Relaxed structures from a DFT study of an O vacancy near the interface of amorphous HfO2 on amorphous InGaZnO4

They can include metastable forms and reference structures, such as a clean host or a free molecule. Learned potentials proposed many of the starting structures, and made any amorphous part.

A periodic cell (Ga20Hf40In20O159Zn20, charge +2), relaxed in r2SCAN:
259
Lattice="11 0 0 0 11 0 0 0 26.3517" pbc="T T T"
O 7.897 0.946 0.028
O 6.093 8.322 0.055
In 1.741 9.246 0.24
O 4.416 5.651 0.419
O 5.176 0.039 0.46
Ga 0.886 4.29 0.725
O 3.475 8.215 0.658
O 10.363 5.525 0.844
In 9.507 2.119 0.893
Zn 5.246 1.969 1.018
O 0.235 7.898 1.103
O 7.638 9.713 1.496
Zn 7.022 7.503 1.599
O 7.204 5.408 1.701
In 4.847 9.538 1.827
In 9.717 9.533 1.85
O 0.767 10.247 1.839
In 1.899 1.004 1.921
O 0.809 2.827 2.01
O 1.864 5.354 1.958
Zn 7.283 0.535 2.053
O 3.678 2.121 2.199
Ga 9.02 5.48 2.24
In 3.671 6.564 2.199
O 6.668 2.385 2.338
O 8.831 7.434 2.294
Ga 0.692 6.75 2.486
O 9.277 0.783 2.609
O 9.245 3.623 2.651
O 5.394 7.725 2.759
O 3.215 10.419 2.841
Zn 2.946 3.734 2.898
Zn 6.204 4.175 2.894
O 2.018 7.81 3.133
O 4.515 4.862 3.438
O 5.867 10.834 3.393
O 10.484 5.907 3.628
Ga 1.616 9.593 3.578
Zn 4.25 0.908 3.719
In 0.123 3.825 3.796
Zn 8.138 2.446 3.856
O 10.376 9.28 3.924
O 1.227 0.628 4.073
O 7.707 6.006 4.534
In 9.166 7.602 4.521
In 10.198 0.379 4.575
O 2.011 4.025 4.589
In 5.843 7.217 4.737
O 3.732 6.861 4.936
Ga 6.856 10.404 4.858
O 6.764 3.31 5.018
O 7.338 8.681 4.982
O 8.177 0.73 5.209
O 10.204 2.64 5.203
O 3.749 1.74 5.373
O 2.078 9.461 5.435
In 3.689 4.842 5.506
Ga 7.284 4.837 5.892
In 2.022 0.66 6.066
Zn 5.419 2.209 6.064
Ga 3.041 8.051 6.108
O 5.993 0.146 6.33
O 5.67 5.648 6.319
O 9.947 7.546 6.488
O 10.971 10.773 6.477
O 4.778 8.553 6.701
Zn 0.422 8.832 6.747
Ga 10.633 3.094 6.935
Ga 7.727 1.051 7.074
O 0.074 4.803 7.431
O 8.338 4.949 7.412
O 1.856 7.476 7.379
O 3.31 4.504 7.524
Ga 4.879 10.216 7.477
O 0.998 1.962 7.595
Ga 9.769 6.141 7.61
O 6.451 2.322 7.709
Zn 5.61 7.053 7.682
O 3.146 10.812 7.711
O 9.183 2.232 7.772
Zn 1.765 5.643 7.977
O 8.45 10.658 8.042
In 10.398 0.428 8.405
O 7.206 7.367 8.695
O 0.607 9.586 8.824
In 7.817 3.533 8.938
Zn 2.03 2.343 9.132
O 5.736 10.496 9.06
Ga 4.266 4.631 9.154
O 4.495 6.54 9.18
In 7.555 9.291 9.269
Ga 2.369 10.103 9.256
Zn 5.48 1.471 9.447
O 10.246 6.69 9.372
O 3.922 2.814 9.6
O 6.099 4.583 9.976
O 2.373 5.511 9.993
Ga 10.889 8.376 10.039
O 3.621 9.012 10.031
O 2.135 0.574 10.289
O 7.137 2.063 10.296
O 10.095 0.964 10.367
In 6.278 6.707 10.527
Ga 3.126 7.238 10.464
O 9.284 9.098 10.594
O 8.965 4.027 10.711
Ga 9.605 5.743 10.842
O 1.304 2.858 10.917
O 1.361 7.965 11.079
O 6.485 8.865 11.108
Ga 4.912 9.931 11.127
O 5 0.768 11.31
In 8.34 0.812 11.355
Ga 1.629 4.571 11.406
Zn 0.616 0.692 11.543
In 3.357 1.988 11.558
O 8.132 6.524 11.615
Zn 6.782 3.478 11.692
O 4.462 6.799 11.791
O 0.008 5.273 12.003
O 3.171 4.046 12.384
In 8.561 8.522 12.511
O 0.276 10.07 12.619
In 9.839 3.388 12.661
O 4.272 9.52 12.846
O 7.926 2.292 12.908
Ga 4.309 5.366 12.878
Ga 1.018 8.426 12.957
O 8.066 10.614 13.01
O 6.051 4.619 13.126
O 10.73 1.6 13.209
O 2.641 1.14 13.308
O 10.349 7.611 13.423
O 1.973 6.828 13.481
Zn 7.567 5.92 13.587
Zn 5.602 8.533 13.685
O 7.239 7.753 13.883
Zn 10.099 10.797 13.888
O 9.161 4.899 14.021
O 0.638 3.918 14.089
Zn 3.331 10.465 14.185
Hf 0.215 5.898 14.272
Hf 1.424 2.127 14.456
Hf 7.378 1.034 14.583
O 4.221 5.69 14.715
O 1.856 9.06 14.743
O 5.622 2.279 14.888
Hf 3.049 7.371 15.24
Hf 5.485 4.244 15.348
O 8.949 10.989 15.414
O 4.773 8.426 15.469
O 8.417 2.457 15.673
O 6.074 10.924 15.741
O 0.623 0.764 15.763
O 2.722 2.746 15.857
O 1.682 5.961 15.851
O 7.062 5.253 15.956
Hf 9.032 4.401 16.103
O 3.233 10.975 16.066
O 10.284 5.97 16.155
Hf 4.594 1.398 16.529
Hf 9.839 1.302 16.714
Hf 1.343 9.958 16.686
O 7.638 7.947 16.828
O 10.743 3.302 16.945
O 10.9 8.393 17.041
Hf 6.04 9.163 16.966
O 4.929 3.65 17.105
O 2.521 8.013 17.144
Hf 0.796 6.669 17.526
Hf 1.847 3.203 17.63
O 10.328 10.657 17.802
O 8.473 4.582 17.959
Hf 6.935 6.163 18.023
O 5.271 7.468 17.969
Hf 9.072 8.769 18.038
O 5.875 1.397 18.071
O 3.36 2.035 18.328
O 7.588 10.111 18.331
O 2.113 10.278 18.419
O 9.084 1.819 18.484
O 2.04 4.997 18.483
O 4.956 9.952 18.577
O 0.851 2.03 18.915
Hf 3.595 8.451 19.004
O 10.65 5.825 19.122
Hf 5.245 3.13 19.16
Hf 9.924 3.584 19.226
O 8.285 7.15 19.154
O 5.932 5.047 19.288
O 1.612 7.619 19.529
Hf 9.827 0.328 19.747
Hf 6.312 0.189 19.762
Hf 2.577 0.731 19.814
O 10.046 9.076 19.852
O 6.823 2.38 20.24
O 4.559 1.192 20.432
O 8.685 4.568 20.437
Hf 1.404 5.646 20.377
O 4.216 7.414 20.614
O 3.008 9.787 20.617
O 0.614 0.103 20.737
O 9.711 2.122 20.85
O 4.174 3.812 20.762
O 0.401 3.994 20.776
O 8.15 10.973 20.786
Hf 9.273 6.439 20.861
Hf 0.79 9.02 21.029
O 2.306 1.995 21.436
O 6.008 9.807 21.454
O 0.141 6.918 21.617
Hf 4.609 5.642 21.67
Hf 7.609 3.436 21.76
O 8.02 7.674 21.814
Hf 0.416 2.2 21.934
O 2.498 5.814 22.024
O 6.518 5.143 22.119
Hf 4.157 2.272 22.344
Hf 4.193 9.149 22.281
Hf 7.949 9.632 22.346
O 10.156 9.452 22.509
O 2.081 8.563 22.57
O 4.026 0.14 22.836
O 8.926 5.409 22.793
O 6.175 2.385 22.9
O 5.082 7.289 23.074
O 4.157 4.23 23.227
O 8.712 2.779 23.347
O 0.638 0.748 23.468
Hf 7.263 6.602 23.507
Hf 1.53 6.872 23.488
O 0.423 3.338 23.567
O 7.272 8.63 24.047
O 8.53 10.953 23.953
O 3.3 2.047 24.308
Hf 9.684 4.325 24.403
Hf 10.42 10.335 24.356
O 3.974 9.181 24.489
O 6.131 0.221 24.553
Hf 7.271 1.942 24.63
O 0.066 5.95 24.563
O 2.951 6.278 24.71
O 5.911 5.733 24.84
Hf 4.133 0.163 24.879
O 0.629 8.539 24.876
Hf 1.215 1.97 25.037
Hf 4.017 4.266 25.204
O 8.507 6.235 25.188
Hf 4.613 7.341 25.317
O 5.585 2.983 25.729
O 8.246 3.523 25.701
Hf 7.3 9.927 25.74
O 10.787 0.708 25.907
Hf 10.154 7.201 25.865
O 9.309 9.155 25.873
O 10.763 3.248 25.951
O 2.273 3.622 26.018
O 2.387 0.317 26.108
Zn 6.88 4.812 26.257

A periodic cell (Ga20Hf40In20O159Zn20, charge +2), relaxed in HSE06:
259
Lattice="11 0 0 0 11 0 0 0 26.3517" pbc="T T T"
O 7.89 0.966 0.033
O 6.087 8.352 0.063
In 1.726 9.265 0.258
O 4.397 5.685 0.425
O 5.159 0.058 0.48
Ga 0.881 4.296 0.742
O 3.459 8.243 0.664
In 9.491 2.122 0.894
O 10.373 5.55 0.857
Zn 5.236 1.983 1.039
O 0.211 7.926 1.114
O 7.671 9.726 1.484
Zn 7.017 7.516 1.605
O 7.205 5.416 1.708
In 4.832 9.55 1.826
In 1.893 1.011 1.943
In 9.72 9.53 1.869
O 0.759 10.262 1.853
O 0.844 2.852 2.042
O 1.863 5.379 1.954
Zn 7.281 0.537 2.056
O 3.665 2.122 2.219
Ga 9.02 5.489 2.243
In 3.659 6.583 2.203
O 8.823 7.436 2.312
O 6.657 2.392 2.358
Ga 0.678 6.757 2.477
O 9.269 0.818 2.625
O 9.257 3.637 2.646
O 5.38 7.741 2.755
O 3.208 10.422 2.841
Zn 2.932 3.744 2.904
Zn 6.202 4.189 2.908
O 2.002 7.819 3.124
O 4.502 4.88 3.439
O 5.872 10.826 3.395
O 10.483 5.912 3.627
Ga 1.621 9.601 3.579
Zn 4.25 0.902 3.724
In 0.119 3.842 3.809
Zn 8.147 2.452 3.853
O 10.342 9.289 3.931
O 1.219 0.619 4.086
O 7.7 6.012 4.542
In 9.151 7.605 4.528
In 10.196 0.379 4.582
O 2.006 4.053 4.597
In 5.843 7.219 4.722
O 3.74 6.893 4.927
Ga 6.857 10.404 4.863
O 6.771 3.318 5.028
O 7.323 8.678 4.978
O 8.182 0.717 5.223
O 10.214 2.646 5.203
O 3.752 1.701 5.393
O 2.07 9.464 5.43
In 3.671 4.89 5.496
Ga 7.275 4.848 5.9
In 2.019 0.647 6.072
Zn 5.428 2.204 6.066
Ga 3.042 8.069 6.108
O 6 0.141 6.334
O 5.666 5.673 6.303
O 9.938 7.524 6.482
O 10.966 10.767 6.481
O 4.766 8.563 6.712
Zn 0.412 8.819 6.742
Ga 10.635 3.078 6.94
Ga 7.73 1.04 7.083
O 1.85 7.463 7.348
O 0.069 4.789 7.434
O 8.326 4.943 7.421
O 3.33 4.525 7.508
Ga 4.876 10.223 7.479
O 0.997 1.948 7.59
Ga 9.768 6.123 7.609
O 6.463 2.31 7.716
Zn 5.596 7.062 7.684
O 3.137 10.794 7.713
O 9.187 2.224 7.78
Zn 1.766 5.637 7.972
O 8.447 10.652 8.057
In 10.391 0.41 8.401
O 7.182 7.389 8.707
O 0.607 9.572 8.827
In 7.815 3.52 8.94
Zn 2.035 2.324 9.127
Ga 4.273 4.631 9.145
O 5.735 10.495 9.055
O 4.492 6.534 9.187
In 7.547 9.298 9.282
Ga 2.365 10.098 9.261
O 10.23 6.674 9.374
Zn 5.485 1.467 9.464
O 3.922 2.825 9.597
O 6.107 4.591 9.963
O 2.36 5.521 9.988
Ga 10.885 8.359 10.031
O 3.608 9.013 10.055
O 2.131 0.57 10.284
O 7.141 2.064 10.311
O 10.094 0.929 10.358
In 6.272 6.714 10.523
Ga 3.127 7.233 10.47
O 9.283 9.072 10.592
O 8.947 4.022 10.731
Ga 9.592 5.736 10.849
O 1.32 2.857 10.908
O 1.353 7.96 11.077
O 6.48 8.872 11.106
Ga 4.906 9.928 11.146
O 4.966 0.765 11.303
In 8.364 0.853 11.376
Ga 1.629 4.569 11.392
Zn 0.614 0.687 11.541
In 3.344 1.997 11.552
O 8.121 6.523 11.612
Zn 6.805 3.508 11.689
O 4.462 6.786 11.783
O 0.004 5.258 11.998
O 3.171 4.057 12.371
In 8.563 8.53 12.499
O 0.297 10.079 12.643
In 9.834 3.41 12.691
O 7.934 2.309 12.922
Ga 4.308 5.367 12.883
Ga 1.011 8.424 12.95
O 4.298 9.535 12.873
O 8.086 10.631 13.002
O 6.051 4.63 13.138
O 10.724 1.62 13.196
O 2.631 1.167 13.307
O 10.349 7.612 13.41
O 1.97 6.843 13.489
Zn 7.568 5.939 13.59
Zn 5.628 8.574 13.741
O 7.263 7.777 13.875
Zn 10.108 10.815 13.9
O 9.164 4.917 14.034
O 0.625 3.926 14.105
Zn 3.308 10.484 14.175
Hf 0.219 5.91 14.277
Hf 1.407 2.131 14.462
Hf 7.381 1.042 14.592
O 4.222 5.688 14.718
O 1.865 9.061 14.76
O 5.627 2.281 14.892
Hf 3.054 7.38 15.248
O 8.94 0.005 15.421
Hf 5.491 4.244 15.351
O 4.783 8.42 15.5
O 8.421 2.465 15.682
O 6.074 10.932 15.748
O 0.603 0.749 15.751
O 2.692 2.738 15.868
O 1.685 5.984 15.853
O 7.065 5.243 15.979
Hf 9.047 4.404 16.112
O 3.227 10.989 16.067
O 10.299 5.974 16.158
Hf 4.596 1.407 16.537
Hf 9.834 1.305 16.726
Hf 1.364 9.963 16.69
O 7.65 7.965 16.841
O 10.749 3.292 16.941
Hf 6.048 9.176 16.996
O 4.903 3.612 17.083
O 10.908 8.404 17.059
O 2.529 8.016 17.157
Hf 0.802 6.678 17.532
Hf 1.846 3.203 17.642
O 10.316 10.667 17.815
O 8.521 4.609 17.965
Hf 6.964 6.181 18.02
O 5.297 7.484 17.998
O 5.868 1.394 18.086
Hf 9.081 8.786 18.052
O 3.356 2.041 18.343
O 7.578 10.111 18.345
O 2.119 10.284 18.43
O 9.09 1.831 18.497
O 2.025 5.005 18.487
O 4.952 9.957 18.596
O 0.847 2.039 18.923
Hf 3.602 8.448 19.023
O 10.655 5.837 19.144
Hf 5.243 3.128 19.161
Hf 9.929 3.589 19.242
O 5.97 5.002 19.203
O 8.306 7.167 19.168
O 1.614 7.625 19.537
Hf 6.308 0.195 19.779
Hf 9.833 0.341 19.76
Hf 2.578 0.734 19.823
O 10.054 9.108 19.862
O 6.811 2.378 20.262
O 4.551 1.197 20.447
Hf 1.394 5.661 20.383
O 8.685 4.567 20.452
O 4.197 7.398 20.632
O 3.008 9.787 20.628
O 0.625 0.116 20.748
O 4.212 3.839 20.783
O 0.399 4.004 20.787
O 8.15 10.977 20.792
O 9.728 2.123 20.859
Hf 9.269 6.44 20.872
Hf 0.79 9.031 21.036
O 2.311 2.017 21.436
O 6.008 9.816 21.469
O 0.136 6.936 21.621
Hf 4.569 5.658 21.745
Hf 7.576 3.465 21.77
O 8.027 7.683 21.83
Hf 0.423 2.208 21.941
O 2.466 5.812 22.049
O 6.499 5.177 22.12
Hf 4.189 9.17 22.298
Hf 4.15 2.279 22.355
Hf 7.952 9.641 22.351
O 10.157 9.467 22.519
O 2.078 8.573 22.579
O 8.907 5.417 22.806
O 4.027 0.154 22.852
O 6.157 2.413 22.921
O 5.07 7.313 23.097
O 4.131 4.234 23.256
O 8.678 2.803 23.352
O 0.634 0.763 23.48
Hf 7.258 6.62 23.516
Hf 1.518 6.892 23.501
O 0.398 3.337 23.585
O 7.268 8.643 24.05
O 8.523 10.953 23.962
O 3.284 2.045 24.321
Hf 9.676 4.33 24.406
Hf 10.415 10.347 24.361
O 3.967 9.201 24.497
O 6.123 0.244 24.576
Hf 7.246 1.969 24.644
O 0.053 5.964 24.564
O 2.947 6.3 24.714
Hf 4.125 0.177 24.898
O 5.901 5.758 24.852
O 0.632 8.552 24.894
Hf 1.205 1.98 25.05
Hf 4.002 4.295 25.23
O 8.504 6.246 25.196
Hf 4.604 7.368 25.332
O 8.242 3.535 25.705
Hf 7.311 9.943 25.737
O 5.568 3.011 25.751
O 10.776 0.721 25.91
Hf 10.15 7.214 25.869
O 9.31 9.158 25.858
O 10.752 3.256 25.979
O 2.26 3.636 26.024
O 2.373 0.323 26.126
Zn 6.888 4.835 26.257

A periodic cell (Ga20Hf40In20O159Zn20, charge +2), relaxed in HSE06:
259
Lattice="11 0 0 0 11 0 0 0 26.3517" pbc="T T T"
O 6.023 8.372 0.058
In 1.604 9.404 0.164
O 4.314 5.724 0.4
O 5.289 0.058 0.487
O 3.344 8.31 0.61
Ga 0.861 4.172 0.763
O 10.32 5.399 0.768
Zn 5.218 1.985 1.051
In 9.074 2.374 1.083
O 0.187 7.902 1.089
O 7.745 9.708 1.449
Zn 7.009 7.577 1.594
O 7.193 5.451 1.748
In 9.763 9.476 1.848
In 4.749 9.551 1.757
O 1.836 5.388 1.915
O 0.78 10.259 1.936
In 1.931 1.031 2.016
Zn 7.247 0.459 2.085
O 6.835 2.44 2.167
O 0.975 2.905 2.182
In 3.637 6.59 2.174
O 3.739 2.137 2.305
Ga 9.018 5.54 2.27
O 8.811 7.444 2.333
Ga 0.716 6.782 2.471
O 9.177 0.93 2.737
O 5.341 7.773 2.731
O 9.251 3.727 2.761
Zn 2.921 3.764 2.939
Zn 6.204 4.156 2.884
O 3.236 10.439 2.902
O 2.031 7.822 3.143
O 4.522 4.901 3.445
O 5.897 10.859 3.432
O 10.507 5.96 3.614
Ga 1.656 9.6 3.603
Zn 4.266 0.893 3.797
In 0.134 3.902 3.878
O 10.287 9.302 3.939
Zn 8.205 2.419 3.969
O 1.217 0.636 4.133
In 9.121 7.624 4.541
In 10.19 0.362 4.6
O 7.695 6.007 4.55
O 2.018 4.095 4.652
In 5.817 7.184 4.681
Ga 6.841 10.393 4.916
O 6.755 3.291 5.012
O 3.731 6.903 4.973
O 7.272 8.656 4.997
O 10.184 2.686 5.236
O 8.183 0.677 5.313
O 3.737 1.711 5.445
In 3.674 4.902 5.544
O 2.039 9.458 5.458
Ga 7.263 4.83 5.893
In 1.99 0.667 6.114
Zn 5.416 2.195 6.106
Ga 3.016 8.07 6.153
O 5.656 5.649 6.308
O 5.976 0.126 6.388
O 9.915 7.543 6.482
O 10.943 10.791 6.518
O 4.725 8.563 6.776
Zn 0.383 8.84 6.763
Ga 10.603 3.102 6.979
Ga 7.715 1.023 7.139
O 8.309 4.935 7.417
O 1.813 7.486 7.396
O 0.042 4.812 7.469
Ga 4.83 10.221 7.526
O 0.963 1.973 7.639
O 3.298 4.569 7.56
Ga 9.733 6.143 7.606
O 6.452 2.312 7.744
Zn 5.566 7.045 7.688
O 3.097 10.812 7.739
O 9.165 2.228 7.812
Zn 1.733 5.662 8.038
O 8.433 10.669 8.151
In 10.376 0.453 8.455
O 7.174 7.382 8.691
O 0.549 9.617 8.857
In 7.797 3.523 8.964
O 5.701 10.504 9.101
Zn 1.996 2.365 9.179
Ga 4.221 4.627 9.212
O 4.5 6.523 9.236
In 7.526 9.277 9.315
Ga 2.312 10.105 9.279
O 10.184 6.738 9.355
Zn 5.482 1.506 9.478
O 3.895 2.807 9.591
O 6.088 4.561 10.01
O 3.584 8.996 9.973
O 2.364 5.519 10.08
Ga 10.838 8.4 10.059
O 2.132 0.583 10.315
O 7.166 2.034 10.341
O 10.083 0.996 10.428
In 6.294 6.688 10.505
Ga 3.12 7.244 10.491
O 8.966 4.035 10.683
O 9.237 9.102 10.661
Ga 9.569 5.763 10.807
O 1.278 2.883 10.967
Ga 4.871 9.977 11.035
O 1.334 7.992 11.057
O 6.421 8.864 11.11
O 4.998 0.798 11.316
In 8.339 0.753 11.405
Zn 0.627 0.765 11.579
In 3.352 1.978 11.574
Ga 1.634 4.575 11.552
O 8.114 6.527 11.607
Zn 6.801 3.417 11.735
O 4.51 6.826 11.846
O 10.953 5.325 11.953
O 3.313 4.029 12.252
In 9.909 3.37 12.552
In 8.565 8.543 12.605
O 0.303 10.095 12.576
O 4.146 9.528 12.7
Ga 4.405 5.313 12.838
O 8.036 2.27 12.942
Ga 1.005 8.437 12.919
O 8.075 10.613 13.079
O 6.071 4.53 13.182
O 10.887 1.732 13.327
Zn 5.476 8.354 13.304
O 2.733 1.245 13.405
O 1.91 6.817 13.415
O 10.343 7.641 13.462
Zn 7.543 5.872 13.552
O 0.991 4.067 13.761
O 7.144 7.703 13.796
O 9.222 4.849 13.982
Zn 10.436 10.869 14.027
Zn 3.317 10.488 14.099
Hf 0.156 5.87 14.231
Hf 1.554 2.338 14.545
Hf 7.59 1.038 14.649
O 4.136 5.632 14.649
O 1.869 9.045 14.686
O 5.881 2.313 15.133
Hf 2.983 7.316 15.131
O 4.728 8.322 15.183
O 9.159 0.044 15.455
Hf 5.278 4.189 15.454
O 0.837 0.558 15.573
O 8.702 2.494 15.711
O 6.223 10.895 15.725
O 3.275 2.891 15.802
O 6.962 5.307 15.811
O 1.623 5.948 15.796
Hf 8.765 4.481 16.049
O 3.456 10.841 16.04
O 10.255 5.799 16.185
O 0.497 3 16.335
Hf 4.776 1.235 16.563
O 7.668 8.386 16.567
Hf 5.874 9.048 16.63
Hf 1.431 9.876 16.645
Hf 10.203 1.358 16.661
O 10.922 8.372 16.93
O 2.538 7.982 17.067
O 5.27 4.173 17.417
Hf 0.783 6.636 17.482
Hf 2.121 3.251 17.581
O 5.197 7.387 17.783
Hf 9.094 8.901 17.837
O 10.537 10.685 17.8
O 8.334 4.537 17.98
O 6.049 1.428 18.122
Hf 6.609 5.979 18.098
O 3.629 2.047 18.244
O 2.314 10.239 18.345
O 9.435 2.028 18.382
O 2.036 5.053 18.443
O 5.156 9.872 18.455
O 8.045 10.441 18.557
O 1.194 1.986 18.741
O 8.108 7.226 18.827
O 10.594 5.768 19.034
Hf 3.574 8.479 18.96
Hf 5.373 3.125 19.28
Hf 9.715 3.786 19.449
O 1.607 7.609 19.45
Hf 6.335 0.073 19.748
Hf 9.645 0.432 19.664
Hf 2.635 0.772 19.701
O 5.802 5.258 19.678
O 10.021 8.721 19.746
O 7.032 2.694 20.256
O 4.691 1.222 20.401
Hf 1.346 5.641 20.355
Hf 9.25 6.868 20.482
O 0.488 0.071 20.558
O 4.191 7.469 20.56
O 3.007 9.82 20.575
O 0.433 3.923 20.704
O 8.684 4.895 20.664
O 4.128 3.741 20.763
O 8.101 0.049 20.929
O 9.673 2.177 20.867
Hf 0.771 9.026 20.957
O 2.305 1.863 21.401
O 5.993 9.713 21.37
O 0.099 6.867 21.526
Hf 4.59 5.647 21.581
O 8.019 7.59 21.845
Hf 0.417 2.118 21.911
O 2.478 5.807 21.95
Hf 7.634 3.576 21.991
O 6.4 5.163 22.234
Hf 4.144 2.257 22.346
Hf 4.15 9.132 22.255
O 10.161 9.341 22.342
Hf 7.889 9.585 22.352
O 2.031 8.531 22.492
O 4.124 0.123 22.816
O 6.154 2.446 22.92
O 4.973 7.295 23.051
O 4.065 4.188 23.226
O 8.624 5.092 23.208
O 0.572 0.671 23.385
Hf 1.451 6.829 23.437
O 8.687 2.594 23.504
O 0.391 3.2 23.601
Hf 7.182 6.57 23.555
O 8.566 10.731 23.933
O 7.13 8.616 24.012
O 3.19 1.924 24.234
Hf 10.445 10.136 24.23
O 6.173 0.218 24.537
Hf 9.746 4.097 24.51
O 10.961 5.845 24.473
O 3.892 9.219 24.469
Hf 7.132 2.003 24.729
O 2.885 6.276 24.665
O 0.62 8.37 24.794
Hf 4.186 0.166 24.88
O 5.799 5.746 24.863
Hf 1.238 1.763 25.049
Hf 3.942 4.322 25.191
Hf 4.513 7.396 25.312
O 8.344 6.447 25.361
O 5.437 2.917 25.69
Hf 7.372 9.905 25.698
O 0.192 0.136 25.81
O 8.17 3.575 25.826
Hf 10.14 7.12 25.84
O 9.326 9.059 25.8
O 2.192 3.583 25.962
O 10.714 2.87 26.12
Zn 6.984 5.085 26.241
O 2.586 0.424 26.268
O 7.986 0.923 26.301
